Relaxed surfaces of Mg2BeCu3 (P63/mmc)

Miller indices refer to the conventional cell with roughly a = 4.8 Å, c = 7.7 Å. A slab's termination, or an adsorbate's site, needn't be the most stable one. Unless it was free, the lattice is the bulk crystal's, which may come from another functional.

A (0001) slab (4 Be, 12 Cu and 8 Mg atoms), relaxed in r2SCAN with the first 12 atoms held:
24
Lattice="4.9418 0 0 -2.4709 4.2797 0 0 0 27.9893" pbc="T T F"
Cu 0 1.427 6.051
Cu -1.235 3.566 6.051
Cu 1.235 3.566 6.051
Mg 2.471 1.427 7.222
Be 0 0 7.816
Mg 0 2.853 8.313
Cu 1.233 0.712 9.685
Cu 3.708 0.712 9.685
Cu 2.471 2.856 9.685
Mg 0 2.853 11.116
Be 0 0 11.573
Mg 2.471 1.427 12.029
Cu 0 1.422 13.462
Cu -1.239 3.569 13.462
Cu 1.239 3.569 13.462
Mg 2.471 1.427 14.898
Be 0 0 15.359
Mg 0 2.853 15.822
Cu 1.235 0.713 17.245
Cu 3.707 0.713 17.245
Cu 2.471 2.854 17.245
Mg 0 2.853 18.74
Be 0 0 19.03
Mg 2.471 1.427 19.581

A (0001) slab (4 Be, 12 Cu and 8 Mg atoms), relaxed in r2SCAN with the first 12 atoms held:
24
Lattice="4.9418 0 0 -2.4709 4.2797 0 0 0 27.9893" pbc="T T F"
Mg 2.471 1.427 5.92
Be 0 0 6.472
Mg 0 2.853 6.765
Cu 1.235 0.713 8.257
Cu 3.707 0.713 8.257
Cu 2.471 2.853 8.257
Mg 0 2.853 9.685
Be 0 0 10.142
Mg 2.471 1.427 10.598
Cu 0 1.424 12.029
Cu -1.238 3.568 12.029
Cu 1.238 3.568 12.029
Mg 2.471 1.427 13.468
Be 0 0 13.928
Mg 0 2.853 14.358
Cu 1.234 0.713 15.838
Cu 3.708 0.713 15.838
Cu 2.471 2.855 15.838
Mg 0 2.853 17.186
Be 0 0 17.695
Mg 2.471 1.427 18.29
Cu 0 1.428 19.453
Cu -1.234 3.566 19.453
Cu 1.234 3.566 19.453

A (0001) slab with Cl added as an adsorbate (12 Be, 1 Cl, 36 Cu and 24 Mg atoms), relaxed in r2SCAN with the first 36 atoms held:
73
Lattice="0 8.5594 0 -7.4127 4.2797 0 0 0 27.9893" pbc="T T F"
Cu 0 1.427 6.051
Cu -6.177 3.566 6.051
Cu -3.707 3.566 6.051
Cu -1.235 3.566 6.051
Cu -2.471 5.707 6.051
Cu -6.178 7.846 6.051
Cu -3.706 7.846 6.051
Cu -1.236 7.846 6.051
Cu -4.942 9.986 6.051
Mg -2.471 1.427 7.222
Mg -4.942 5.706 7.222
Mg 0 5.706 7.222
Be 0 0 7.816
Be -2.471 4.28 7.816
Be -4.942 8.559 7.816
Mg -4.942 2.853 8.313
Mg 0 2.853 8.313
Mg -2.471 7.133 8.313
Cu -1.233 0.712 9.685
Cu -2.471 2.856 9.685
Cu -6.179 4.992 9.685
Cu -3.704 4.992 9.685
Cu -1.238 4.992 9.685
Cu -4.942 7.135 9.685
Cu 0 7.135 9.685
Cu -6.175 9.272 9.685
Cu -3.708 9.272 9.685
Mg -4.942 2.853 11.116
Mg 0 2.853 11.116
Mg -2.471 7.133 11.116
Be 0 0 11.573
Be -2.471 4.28 11.573
Be -4.942 8.559 11.573
Mg -2.471 1.427 12.029
Mg -4.942 5.706 12.029
Mg 0 5.706 12.029
Cu -3.709 7.847 13.45
Cu 0 1.42 13.45
Cu -6.18 3.568 13.452
Cu -3.707 3.566 13.463
Cu -1.237 3.568 13.45
Cu -2.471 5.701 13.455
Cu -6.174 7.848 13.456
Cu -1.23 7.85 13.451
Cu -4.942 9.987 13.462
Mg -2.469 1.425 14.902
Mg -4.956 5.696 14.897
Mg -7.411 10.004 14.896
Be -2.466 4.265 15.345
Be -4.926 8.562 15.344
Be -7.41 12.836 15.362
Mg -0.003 2.848 15.776
Mg -2.467 7.138 15.777
Mg -4.946 11.414 15.815
Cu -3.71 4.978 17.191
Cu -1.237 4.998 17.197
Cu -4.946 7.13 17.196
Cu -6.167 9.281 17.188
Cu -1.239 0.715 17.269
Cu -2.452 2.846 17.259
Cu -6.198 5.006 17.319
Cu -0.022 7.143 17.32
Cu -3.691 9.26 17.259
Mg -2.486 7.104 18.627
Mg -7.394 7.157 18.626
Mg -4.964 11.425 18.695
Be -2.466 4.3 19.006
Be -4.958 8.546 19.003
Be -0.007 0.003 19.107
Mg -4.849 5.746 19.54
Mg -7.399 9.878 19.539
Mg -2.582 1.49 19.606
Cl -0.825 8.972 20.969

A (0001) slab with Cl added as an adsorbate (12 Be, 1 Cl, 36 Cu and 24 Mg atoms), relaxed in r2SCAN with the first 36 atoms held:
73
Lattice="0 8.5594 0 -7.4127 4.2797 0 0 0 27.9893" pbc="T T F"
Cu 0 1.427 6.051
Cu -6.177 3.566 6.051
Cu -3.707 3.566 6.051
Cu -1.235 3.566 6.051
Cu -2.471 5.707 6.051
Cu -6.178 7.846 6.051
Cu -3.706 7.846 6.051
Cu -1.236 7.846 6.051
Cu -4.942 9.986 6.051
Mg -2.471 1.427 7.222
Mg -4.942 5.706 7.222
Mg 0 5.706 7.222
Be 0 0 7.816
Be -2.471 4.28 7.816
Be -4.942 8.559 7.816
Mg -4.942 2.853 8.313
Mg 0 2.853 8.313
Mg -2.471 7.133 8.313
Cu -1.233 0.712 9.685
Cu -2.471 2.856 9.685
Cu -6.179 4.992 9.685
Cu -3.704 4.992 9.685
Cu -1.238 4.992 9.685
Cu -4.942 7.135 9.685
Cu 0 7.135 9.685
Cu -6.175 9.272 9.685
Cu -3.708 9.272 9.685
Mg -4.942 2.853 11.116
Mg 0 2.853 11.116
Mg -2.471 7.133 11.116
Be 0 0 11.573
Be -2.471 4.28 11.573
Be -4.942 8.559 11.573
Mg -2.471 1.427 12.029
Mg -4.942 5.706 12.029
Mg 0 5.706 12.029
Cu -1.233 7.845 13.45
Cu -6.18 12.125 13.45
Cu 0 1.419 13.451
Cu -3.702 3.565 13.452
Cu -1.238 3.565 13.451
Cu -2.472 5.702 13.466
Cu -6.174 7.845 13.451
Cu -3.711 7.845 13.452
Cu -4.94 9.982 13.466
Mg -2.465 1.423 14.893
Mg -4.947 5.702 14.893
Mg 0 5.71 14.9
Be 0 0.002 15.343
Be -2.469 4.263 15.349
Be -4.944 8.543 15.349
Mg 0 2.842 15.788
Mg -4.934 2.855 15.798
Mg -2.478 7.135 15.798
Cu -2.448 2.849 17.246
Cu -3.714 4.984 17.214
Cu -1.243 5.004 17.213
Cu -4.964 7.129 17.246
Cu -6.17 9.284 17.213
Cu -3.699 9.264 17.214
Cu -1.232 0.713 17.256
Cu -6.18 4.993 17.256
Cu 0 7.145 17.272
Mg 0 2.906 18.645
Mg -4.944 2.855 18.676
Mg -2.469 7.135 18.676
Be -2.477 4.286 19.008
Be -4.935 8.566 19.008
Be 0 8.557 19.045
Mg 0 5.683 19.54
Mg -4.859 5.744 19.558
Mg -2.554 10.024 19.558
Cl 0 1.205 20.766

A (0001) slab with Cl added as an adsorbate (12 Be, 1 Cl, 36 Cu and 24 Mg atoms), relaxed in r2SCAN with the first 36 atoms held:
73
Lattice="0 8.5594 0 -7.4127 4.2797 0 0 0 27.9893" pbc="T T F"
Cu 0 1.427 6.051
Cu -6.177 3.566 6.051
Cu -3.707 3.566 6.051
Cu -1.235 3.566 6.051
Cu -2.471 5.707 6.051
Cu -6.178 7.846 6.051
Cu -3.706 7.846 6.051
Cu -1.236 7.846 6.051
Cu -4.942 9.986 6.051
Mg -2.471 1.427 7.222
Mg -4.942 5.706 7.222
Mg 0 5.706 7.222
Be 0 0 7.816
Be -2.471 4.28 7.816
Be -4.942 8.559 7.816
Mg -4.942 2.853 8.313
Mg 0 2.853 8.313
Mg -2.471 7.133 8.313
Cu -1.233 0.712 9.685
Cu -2.471 2.856 9.685
Cu -6.179 4.992 9.685
Cu -3.704 4.992 9.685
Cu -1.238 4.992 9.685
Cu -4.942 7.135 9.685
Cu 0 7.135 9.685
Cu -6.175 9.272 9.685
Cu -3.708 9.272 9.685
Mg -4.942 2.853 11.116
Mg 0 2.853 11.116
Mg -2.471 7.133 11.116
Be 0 0 11.573
Be -2.471 4.28 11.573
Be -4.942 8.559 11.573
Mg -2.471 1.427 12.029
Mg -4.942 5.706 12.029
Mg 0 5.706 12.029
Cu -0.001 1.419 13.454
Cu -3.708 3.571 13.456
Cu -1.237 3.568 13.453
Cu -2.473 5.702 13.453
Cu -6.178 7.847 13.452
Cu -1.231 7.845 13.465
Cu -3.707 7.851 13.457
Cu -4.941 9.982 13.453
Cu -6.183 12.124 13.465
Mg -2.451 1.435 14.877
Mg -4.964 5.714 14.877
Mg -0.001 5.694 14.904
Be -2.445 4.269 15.336
Be -4.972 8.55 15.337
Be -0.002 8.559 15.371
Mg -0.002 2.861 15.82
Mg -2.474 7.127 15.8
Mg -4.94 11.406 15.801
Cu -3.72 4.996 17.133
Cu -3.696 9.274 17.133
Cu -2.453 2.845 17.246
Cu -6.183 4.987 17.243
Cu -4.962 7.124 17.242
Cu -0.002 7.113 17.242
Cu -1.232 9.269 17.245
Cu -1.235 4.983 17.276
Cu -6.181 9.262 17.278
Mg 0 2.852 18.739
Mg -2.467 7.114 18.689
Mg -4.947 11.393 18.692
Be -2.608 4.289 18.92
Be -4.809 8.566 18.92
Be 0 8.535 19.007
Mg -4.904 5.655 19.534
Mg -2.512 9.932 19.534
Mg -7.41 10.02 19.633
Cl -0.063 3.814 21.068

A (0001) slab with Cl added as an adsorbate (12 Be, 1 Cl, 36 Cu and 24 Mg atoms), relaxed in r2SCAN with the first 36 atoms held:
73
Lattice="0 8.5594 0 -7.4127 4.2797 0 0 0 27.9893" pbc="T T F"
Cu 0 1.427 6.051
Cu -6.177 3.566 6.051
Cu -3.707 3.566 6.051
Cu -1.235 3.566 6.051
Cu -2.471 5.707 6.051
Cu -6.178 7.846 6.051
Cu -3.706 7.846 6.051
Cu -1.236 7.846 6.051
Cu -4.942 9.986 6.051
Mg -2.471 1.427 7.222
Mg -4.942 5.706 7.222
Mg 0 5.706 7.222
Be 0 0 7.816
Be -2.471 4.28 7.816
Be -4.942 8.559 7.816
Mg -4.942 2.853 8.313
Mg 0 2.853 8.313
Mg -2.471 7.133 8.313
Cu -1.233 0.712 9.685
Cu -2.471 2.856 9.685
Cu -6.179 4.992 9.685
Cu -3.704 4.992 9.685
Cu -1.238 4.992 9.685
Cu -4.942 7.135 9.685
Cu 0 7.135 9.685
Cu -6.175 9.272 9.685
Cu -3.708 9.272 9.685
Mg -4.942 2.853 11.116
Mg 0 2.853 11.116
Mg -2.471 7.133 11.116
Be 0 0 11.573
Be -2.471 4.28 11.573
Be -4.942 8.559 11.573
Mg -2.471 1.427 12.029
Mg -4.942 5.706 12.029
Mg 0 5.706 12.029
Cu 0 1.421 13.45
Cu -6.182 3.569 13.45
Cu -3.703 3.566 13.458
Cu -1.237 3.569 13.458
Cu -2.473 5.704 13.458
Cu -6.176 7.849 13.458
Cu -3.71 7.846 13.458
Cu -1.23 7.849 13.45
Cu -4.94 9.984 13.458
Mg -2.458 1.419 14.901
Mg -4.955 5.699 14.901
Mg 0 5.721 14.901
Be -2.471 4.28 15.348
Be -4.942 8.559 15.348
Be 0 0 15.36
Mg 0 2.846 15.789
Mg -4.948 2.857 15.789
Mg -2.465 7.136 15.789
Cu -2.456 2.854 17.223
Cu -3.713 4.979 17.223
Cu -1.244 5.005 17.223
Cu -4.957 7.134 17.223
Cu -6.169 9.285 17.223
Cu -3.7 9.259 17.223
Cu -1.232 0.712 17.313
Cu -6.18 4.991 17.313
Cu 0 7.136 17.313
Mg -4.914 2.837 18.644
Mg 0 2.885 18.644
Mg -2.499 7.117 18.644
Be -2.471 4.28 19.031
Be -4.942 8.559 19.031
Be 0 0 19.073
Mg -2.554 1.474 19.567
Mg 0 5.611 19.567
Mg -4.859 5.754 19.567
Cl 0 0 21.058

A (0001) slab with OH added as an adsorbate (12 Be, 36 Cu, 1 H, 24 Mg and 1 O atoms), relaxed in r2SCAN with the first 36 atoms held:
74
Lattice="0 8.5594 0 -7.4127 4.2797 0 0 0 27.9893" pbc="T T F"
Cu 0 1.427 6.051
Cu -6.177 3.566 6.051
Cu -3.707 3.566 6.051
Cu -1.235 3.566 6.051
Cu -2.471 5.707 6.051
Cu -6.178 7.846 6.051
Cu -3.706 7.846 6.051
Cu -1.236 7.846 6.051
Cu -4.942 9.986 6.051
Mg -2.471 1.427 7.222
Mg -4.942 5.706 7.222
Mg 0 5.706 7.222
Be 0 0 7.816
Be -2.471 4.28 7.816
Be -4.942 8.559 7.816
Mg -4.942 2.853 8.313
Mg 0 2.853 8.313
Mg -2.471 7.133 8.313
Cu -1.233 0.712 9.685
Cu -2.471 2.856 9.685
Cu -6.179 4.992 9.685
Cu -3.704 4.992 9.685
Cu -1.238 4.992 9.685
Cu -4.942 7.135 9.685
Cu 0 7.135 9.685
Cu -6.175 9.272 9.685
Cu -3.708 9.272 9.685
Mg -4.942 2.853 11.116
Mg 0 2.853 11.116
Mg -2.471 7.133 11.116
Be 0 0 11.573
Be -2.471 4.28 11.573
Be -4.942 8.559 11.573
Mg -2.471 1.427 12.029
Mg -4.942 5.706 12.029
Mg 0 5.706 12.029
Cu -0.002 1.419 13.448
Cu -2.477 5.703 13.45
Cu -1.239 7.843 13.448
Cu -6.176 7.851 13.447
Cu -3.709 3.564 13.452
Cu -1.242 3.568 13.451
Cu -3.71 7.849 13.465
Cu -4.946 9.982 13.457
Cu -6.185 12.125 13.454
Mg -4.935 5.71 14.88
Mg -0.003 5.711 14.882
Mg -2.477 9.976 14.904
Be -2.492 4.277 15.332
Be -0.021 8.539 15.326
Be -4.952 8.557 15.359
Mg -0.008 2.862 15.764
Mg -2.479 7.121 15.811
Mg -4.954 11.416 15.814
Cu -2.482 2.841 17.209
Cu -6.198 5.008 17.151
Cu -3.736 4.972 17.245
Cu -1.257 4.995 17.173
Cu -3.701 9.24 17.226
Cu -6.175 9.294 17.224
Cu -1.212 0.712 17.308
Cu -4.978 7.127 17.255
Cu -0.001 7.134 17.256
Mg -0.027 2.848 18.612
Mg -2.444 7.141 18.711
Mg -4.955 11.407 18.738
Be -2.47 4.264 18.982
Be -4.97 8.578 19.037
Be -7.349 4.262 19.08
Mg -0.069 5.528 19.523
Mg -4.864 5.756 19.557
Mg -2.521 10.01 19.56
O -6.114 4.216 20.133
H -6.293 3.94 21.038
